Relaxed surfaces of Si5Mn10Cr3 (I4mm)

Miller indices refer to the conventional cell with roughly a = 3.7 Å, c = 33.7 Å. A slab's termination, or an adsorbate's site, needn't be the most stable one. Unless it was free, the lattice is the bulk crystal's, which may come from another functional.

A (001) slab (3 Cr, 10 Mn and 5 Si atoms, net moment 2.6 μB), relaxed in RPBE with the first 10 atoms held:
18
Lattice="3.5879 0 0 0 3.6708 0 0 0 29.3213" pbc="T T F"
Mn 0 0 6.051
Si 1.794 1.835 6.277
Mn 1.794 0 7.934
Mn 0 1.835 7.944
Si 0 0 9.726
Mn 1.794 1.835 9.723
Mn 1.794 0 11.513
Mn 0 1.835 11.518
Mn 0 0 13.311
Si 1.794 1.835 13.301
Mn 1.794 0 15.101
Mn 0 1.835 15.087
Si 0 0 16.893
Mn 1.794 1.835 16.906
Cr 0 1.835 18.775
Cr 1.794 0 18.874
Si 1.794 1.835 20.647
Cr 0 0 20.835

A (001) slab with C added as an adsorbate (1 C, 12 Cr, 40 Mn and 20 Si atoms, net moment 7.4 μB), relaxed in RPBE with the first 40 atoms held:
73
Lattice="0 7.3416 0 -7.1757 -3.6708 0 0 0 29.3213" pbc="T T F"
Mn -3.588 0 6.051
Mn 0 0 6.051
Mn -3.588 3.671 6.051
Mn 0 3.671 6.051
Si -5.382 -1.835 6.277
Si -5.382 1.835 6.277
Si -1.794 1.835 6.277
Si -1.794 5.506 6.277
Mn -3.588 -1.835 7.944
Mn -5.382 0 7.934
Mn -1.794 0 7.934
Mn -3.588 1.835 7.944
Mn 0 1.835 7.944
Mn -5.382 3.671 7.934
Mn -1.794 3.671 7.934
Mn 0 5.506 7.944
Mn -5.382 -1.835 9.723
Si -3.588 0 9.726
Si 0 0 9.726
Mn -5.382 1.835 9.723
Mn -1.794 1.835 9.723
Si -3.588 3.671 9.726
Si 0 3.671 9.726
Mn -1.794 5.506 9.723
Mn -3.588 -1.835 11.518
Mn -5.382 0 11.513
Mn -1.794 0 11.513
Mn -3.588 1.835 11.518
Mn 0 1.835 11.518
Mn -5.382 3.671 11.513
Mn -1.794 3.671 11.513
Mn 0 5.506 11.518
Si -5.382 -1.835 13.301
Mn -3.588 0 13.311
Mn 0 0 13.311
Si -5.382 1.835 13.301
Si -1.794 1.835 13.301
Mn -3.588 3.671 13.311
Mn 0 3.671 13.311
Si -1.794 5.506 13.301
Mn -7.172 -1.835 15.079
Mn -3.588 -1.835 15.086
Mn -5.373 0 15.101
Mn -1.803 0 15.101
Mn -3.588 1.835 15.098
Mn -5.373 3.671 15.101
Mn -1.803 3.671 15.101
Mn -0.004 5.506 15.079
Mn -5.373 -1.835 16.893
Si -3.588 -0.017 16.937
Si 0 0 16.868
Mn -5.383 1.835 16.892
Mn -1.793 1.835 16.892
Si -3.588 3.688 16.937
Si 0 3.671 16.868
Mn -1.803 5.506 16.893
Cr -3.588 1.835 18.731
Cr -7.162 -1.835 18.755
Cr -5.443 -0.014 18.841
Cr -1.733 -0.014 18.841
Cr -5.443 3.685 18.841
Cr -1.733 3.685 18.841
Cr -0.014 5.506 18.755
Cr -3.588 -1.835 18.862
Si -5.411 1.835 20.587
Si -1.765 1.835 20.587
Si -5.455 -1.835 20.732
Cr -3.588 0.107 20.711
Cr -3.588 3.564 20.711
Si -1.72 5.506 20.732
Cr 0 0 20.84
Cr 0 3.671 20.84
C -3.588 -1.835 21.013

A (001) slab with C added as an adsorbate (1 C, 12 Cr, 40 Mn and 20 Si atoms, net moment 10 μB), relaxed in RPBE with the first 40 atoms held:
73
Lattice="0 7.3416 0 -7.1757 -3.6708 0 0 0 29.3213" pbc="T T F"
Mn -3.588 0 6.051
Mn 0 0 6.051
Mn -3.588 3.671 6.051
Mn 0 3.671 6.051
Si -5.382 -1.835 6.277
Si -5.382 1.835 6.277
Si -1.794 1.835 6.277
Si -1.794 5.506 6.277
Mn -3.588 -1.835 7.944
Mn -5.382 0 7.934
Mn -1.794 0 7.934
Mn -3.588 1.835 7.944
Mn 0 1.835 7.944
Mn -5.382 3.671 7.934
Mn -1.794 3.671 7.934
Mn 0 5.506 7.944
Mn -5.382 -1.835 9.723
Si -3.588 0 9.726
Si 0 0 9.726
Mn -5.382 1.835 9.723
Mn -1.794 1.835 9.723
Si -3.588 3.671 9.726
Si 0 3.671 9.726
Mn -1.794 5.506 9.723
Mn -3.588 -1.835 11.518
Mn -5.382 0 11.513
Mn -1.794 0 11.513
Mn -3.588 1.835 11.518
Mn 0 1.835 11.518
Mn -5.382 3.671 11.513
Mn -1.794 3.671 11.513
Mn 0 5.506 11.518
Si -5.382 -1.835 13.301
Mn -3.588 0 13.311
Mn 0 0 13.311
Si -5.382 1.835 13.301
Si -1.794 1.835 13.301
Mn -3.588 3.671 13.311
Mn 0 3.671 13.311
Si -1.794 5.506 13.301
Mn -5.383 0 15.096
Mn -1.794 0 15.099
Mn -3.584 1.834 15.089
Mn -0.004 1.834 15.089
Mn -5.38 3.671 15.096
Mn -1.794 3.671 15.104
Mn -3.584 5.507 15.089
Mn -0.004 5.507 15.089
Mn -5.382 -1.835 16.889
Si -3.591 0 16.897
Mn -5.382 1.835 16.889
Mn -1.794 1.818 16.919
Si -7.173 3.671 16.897
Si -3.585 3.671 16.895
Si -0.002 3.671 16.895
Mn -1.794 5.523 16.919
Cr -3.585 -1.827 18.768
Cr -5.381 0 18.819
Cr -3.585 1.827 18.768
Cr -0.003 1.827 18.768
Cr -5.383 3.671 18.819
Cr -1.794 3.671 18.824
Cr -0.003 5.514 18.768
Cr -1.794 0 18.879
Si -5.382 -1.835 20.608
Si -5.382 1.835 20.608
Si -1.794 1.898 20.685
Si -1.794 5.443 20.685
Cr -7.125 0 20.824
Cr -3.729 0 20.783
Cr -7.034 3.671 20.783
Cr -3.639 3.671 20.824
C -1.794 0 21.002

A (001) slab with O added as an adsorbate (12 Cr, 40 Mn, 1 O and 20 Si atoms, net moment 11.3 μB), relaxed in RPBE with the first 32 atoms held:
73
Lattice="0 7.3416 0 -7.1757 -3.6708 0 0 0 29.3213" pbc="T T F"
Cr -3.588 0 5.986
Cr 0 0 5.986
Cr -3.588 3.671 5.986
Cr 0 3.671 5.986
Si -5.382 -1.835 6.173
Si -5.382 1.835 6.173
Si -1.794 1.835 6.173
Si -1.794 5.506 6.173
Cr -5.382 0 7.946
Cr -1.794 0 7.946
Cr -5.382 3.671 7.946
Cr -1.794 3.671 7.946
Cr -3.588 -1.835 8.043
Cr -3.588 1.835 8.043
Cr 0 1.835 8.043
Cr 0 5.506 8.043
Mn -5.382 -1.835 9.917
Si -3.588 0 9.92
Si 0 0 9.92
Mn -5.382 1.835 9.917
Mn -1.794 1.835 9.917
Si -3.588 3.671 9.92
Si 0 3.671 9.92
Mn -1.794 5.506 9.917
Mn -3.588 -1.835 11.729
Mn -5.382 0 11.725
Mn -1.794 0 11.725
Mn -3.588 1.835 11.729
Mn 0 1.835 11.729
Mn -5.382 3.671 11.725
Mn -1.794 3.671 11.725
Mn 0 5.506 11.729
Si -5.382 -1.835 13.517
Mn -3.586 0.001 13.51
Mn -0.002 0.001 13.51
Si -5.382 1.835 13.517
Si -1.794 1.836 13.525
Mn -3.587 3.67 13.509
Mn -0.001 3.67 13.509
Si -1.794 5.507 13.517
Mn -7.168 -1.834 15.313
Mn -5.381 0 15.304
Mn -1.794 0 15.313
Mn -3.596 1.836 15.313
Mn -5.382 3.671 15.304
Mn -1.794 3.673 15.315
Mn -3.587 5.505 15.296
Mn 0 5.505 15.296
Mn -5.372 -1.837 17.117
Si -7.158 0.013 17.096
Si -3.6 -0.017 17.091
Mn -5.391 1.834 17.117
Mn -1.794 1.833 17.085
Si -7.164 3.654 17.091
Si -3.606 3.684 17.096
Mn -1.794 5.507 17.099
Mn -1.794 0.004 18.848
Mn -1.794 3.665 18.819
Mn -7.156 -1.849 18.857
Mn -5.363 -0.009 18.917
Mn -3.608 1.822 18.857
Mn -5.401 3.662 18.917
Mn -3.563 5.504 18.95
Mn -0.025 5.504 18.95
Si -1.794 1.929 20.467
Si -5.358 -1.835 20.581
Si -5.405 1.836 20.581
Si -1.794 5.36 20.648
Mn -7.147 -0.052 20.763
Mn -3.617 3.619 20.763
Mn -3.475 0.073 20.873
Mn -0.113 0.073 20.873
O -1.794 -0.814 21.875

A (001) slab with O added as an adsorbate (12 Cr, 40 Mn, 1 O and 20 Si atoms, net moment 11.8 μB), relaxed in RPBE with the first 40 atoms held:
73
Lattice="0 7.3416 0 -7.1757 -3.6708 0 0 0 29.3213" pbc="T T F"
Mn -3.588 0 6.051
Mn 0 0 6.051
Mn -3.588 3.671 6.051
Mn 0 3.671 6.051
Si -5.382 -1.835 6.277
Si -5.382 1.835 6.277
Si -1.794 1.835 6.277
Si -1.794 5.506 6.277
Mn -3.588 -1.835 7.944
Mn -5.382 0 7.934
Mn -1.794 0 7.934
Mn -3.588 1.835 7.944
Mn 0 1.835 7.944
Mn -5.382 3.671 7.934
Mn -1.794 3.671 7.934
Mn 0 5.506 7.944
Mn -5.382 -1.835 9.723
Si -3.588 0 9.726
Si 0 0 9.726
Mn -5.382 1.835 9.723
Mn -1.794 1.835 9.723
Si -3.588 3.671 9.726
Si 0 3.671 9.726
Mn -1.794 5.506 9.723
Mn -3.588 -1.835 11.518
Mn -5.382 0 11.513
Mn -1.794 0 11.513
Mn -3.588 1.835 11.518
Mn 0 1.835 11.518
Mn -5.382 3.671 11.513
Mn -1.794 3.671 11.513
Mn 0 5.506 11.518
Si -5.382 -1.835 13.301
Mn -3.588 0 13.311
Mn 0 0 13.311
Si -5.382 1.835 13.301
Si -1.794 1.835 13.301
Mn -3.588 3.671 13.311
Mn 0 3.671 13.311
Si -1.794 5.506 13.301
Mn -7.169 -1.835 15.094
Mn -3.593 -1.835 15.095
Mn -5.383 -0.003 15.1
Mn -1.788 0.001 15.095
Mn -7.164 1.835 15.095
Mn -3.592 1.835 15.077
Mn -5.383 3.674 15.1
Mn -1.788 3.67 15.095
Mn -5.383 -1.835 16.95
Si -7.165 -0.005 16.915
Si -3.587 0.016 16.882
Mn -5.366 1.835 16.925
Mn -1.797 1.835 16.877
Si -7.165 3.675 16.915
Si -3.587 3.655 16.882
Mn -1.786 5.506 16.871
Cr -3.46 5.506 18.724
Cr -0.059 5.506 18.732
Cr -5.312 0.027 18.834
Cr -1.834 0.016 18.849
Cr -3.486 1.835 18.835
Cr -0.157 1.835 18.775
Cr -5.312 3.644 18.834
Cr -1.834 3.655 18.849
Si -5.441 -1.835 20.386
Si -5.383 1.835 20.551
Si -1.752 5.506 20.601
Si -1.845 1.835 20.737
Cr -0.077 3.712 20.789
Cr -0.077 7.301 20.789
Cr -3.565 -0.128 20.921
Cr -3.565 3.799 20.921
O -4.51 -1.835 21.818

A (001) slab with O added as an adsorbate (12 Cr, 40 Mn, 1 O and 20 Si atoms, net moment 9.6 μB), relaxed in RPBE with the first 32 atoms held:
73
Lattice="0 7.3416 0 -7.1757 -3.6708 0 0 0 29.3213" pbc="T T F"
Cr -3.588 0 5.986
Cr 0 0 5.986
Cr -3.588 3.671 5.986
Cr 0 3.671 5.986
Si -5.382 -1.835 6.173
Si -5.382 1.835 6.173
Si -1.794 1.835 6.173
Si -1.794 5.506 6.173
Cr -5.382 0 7.946
Cr -1.794 0 7.946
Cr -5.382 3.671 7.946
Cr -1.794 3.671 7.946
Cr -3.588 -1.835 8.043
Cr -3.588 1.835 8.043
Cr 0 1.835 8.043
Cr 0 5.506 8.043
Mn -5.382 -1.835 9.917
Si -3.588 0 9.92
Si 0 0 9.92
Mn -5.382 1.835 9.917
Mn -1.794 1.835 9.917
Si -3.588 3.671 9.92
Si 0 3.671 9.92
Mn -1.794 5.506 9.917
Mn -3.588 -1.835 11.729
Mn -5.382 0 11.725
Mn -1.794 0 11.725
Mn -3.588 1.835 11.729
Mn 0 1.835 11.729
Mn -5.382 3.671 11.725
Mn -1.794 3.671 11.725
Mn 0 5.506 11.729
Si -5.382 -1.835 13.519
Mn -3.586 -0.001 13.511
Mn -0.002 0.001 13.51
Si -5.381 1.835 13.516
Si -1.795 1.835 13.519
Mn -3.588 3.672 13.508
Mn 0 3.67 13.507
Si -1.794 5.507 13.516
Mn -5.385 0.001 15.308
Mn -1.794 0.001 15.312
Mn -3.591 1.837 15.303
Mn -0.002 1.839 15.307
Mn -5.381 3.67 15.307
Mn -1.794 3.673 15.302
Mn -3.585 5.505 15.303
Mn -0.002 5.504 15.295
Mn -5.383 -1.838 17.096
Si -3.584 -0.006 17.083
Mn -5.384 1.831 17.108
Mn -1.797 1.848 17.104
Si -3.581 3.67 17.096
Si -0.005 3.682 17.107
Mn -1.786 5.498 17.113
Si 0 7.329 17.086
Mn -7.166 -1.844 18.855
Mn -5.363 -0.002 18.881
Mn -1.79 0.011 18.866
Mn -3.595 1.817 18.878
Mn -5.386 3.654 18.883
Mn -1.802 3.67 18.932
Mn -3.589 5.502 18.873
Mn -0.001 5.509 18.935
Si -5.348 -1.828 20.516
Si -1.79 1.848 20.515
Si -1.799 5.508 20.484
Si -5.398 1.804 20.563
Mn -7.118 -0.073 20.745
Mn -7.138 -3.595 20.791
Mn -3.669 3.599 20.755
Mn -3.534 0.003 20.891
O -2.219 6.168 21.95

A (001) slab (12 Cr, 40 Mn and 20 Si atoms, net moment 10.6 μB), relaxed in RPBE with the first 40 atoms held:
72
Lattice="0 7.3416 0 -7.1757 -3.6708 0 0 0 29.3213" pbc="T T F"
Mn -3.588 0 6.051
Mn 0 0 6.051
Mn -3.588 3.671 6.051
Mn 0 3.671 6.051
Si -5.382 -1.835 6.277
Si -5.382 1.835 6.277
Si -1.794 1.835 6.277
Si -1.794 5.506 6.277
Mn -3.588 -1.835 7.944
Mn -5.382 0 7.934
Mn -1.794 0 7.934
Mn -3.588 1.835 7.944
Mn 0 1.835 7.944
Mn -5.382 3.671 7.934
Mn -1.794 3.671 7.934
Mn 0 5.506 7.944
Mn -5.382 -1.835 9.723
Si -3.588 0 9.726
Si 0 0 9.726
Mn -5.382 1.835 9.723
Mn -1.794 1.835 9.723
Si -3.588 3.671 9.726
Si 0 3.671 9.726
Mn -1.794 5.506 9.723
Mn -3.588 -1.835 11.518
Mn -5.382 0 11.513
Mn -1.794 0 11.513
Mn -3.588 1.835 11.518
Mn 0 1.835 11.518
Mn -5.382 3.671 11.513
Mn -1.794 3.671 11.513
Mn 0 5.506 11.518
Si -5.382 -1.835 13.301
Mn -3.588 0 13.311
Mn 0 0 13.311
Si -5.382 1.835 13.301
Si -1.794 1.835 13.301
Mn -3.588 3.671 13.311
Mn 0 3.671 13.311
Si -1.794 5.506 13.301
Mn -3.588 -1.835 15.087
Mn -5.382 0 15.101
Mn -1.794 0 15.101
Mn -3.588 1.835 15.087
Mn 0 1.835 15.087
Mn -5.382 3.671 15.101
Mn -1.794 3.671 15.101
Mn 0 5.506 15.087
Mn -5.382 -1.835 16.904
Si -3.588 0 16.893
Si 0 0 16.894
Mn -5.382 1.835 16.905
Mn -1.794 1.835 16.905
Si -3.588 3.671 16.893
Si 0 3.671 16.894
Mn -1.794 5.506 16.905
Cr -3.587 -1.835 18.774
Cr -3.586 1.835 18.773
Cr 0 1.835 18.773
Cr 0.001 5.506 18.773
Cr -5.378 -0.001 18.873
Cr -1.792 0 18.873
Cr -5.378 3.672 18.873
Cr -1.792 3.671 18.873
Si -5.38 -1.835 20.646
Si -5.381 1.835 20.645
Si -1.792 1.835 20.645
Si -1.792 5.506 20.645
Cr -7.174 -3.67 20.83
Cr -7.174 0 20.83
Cr -3.586 0 20.832
Cr -3.586 3.67 20.832
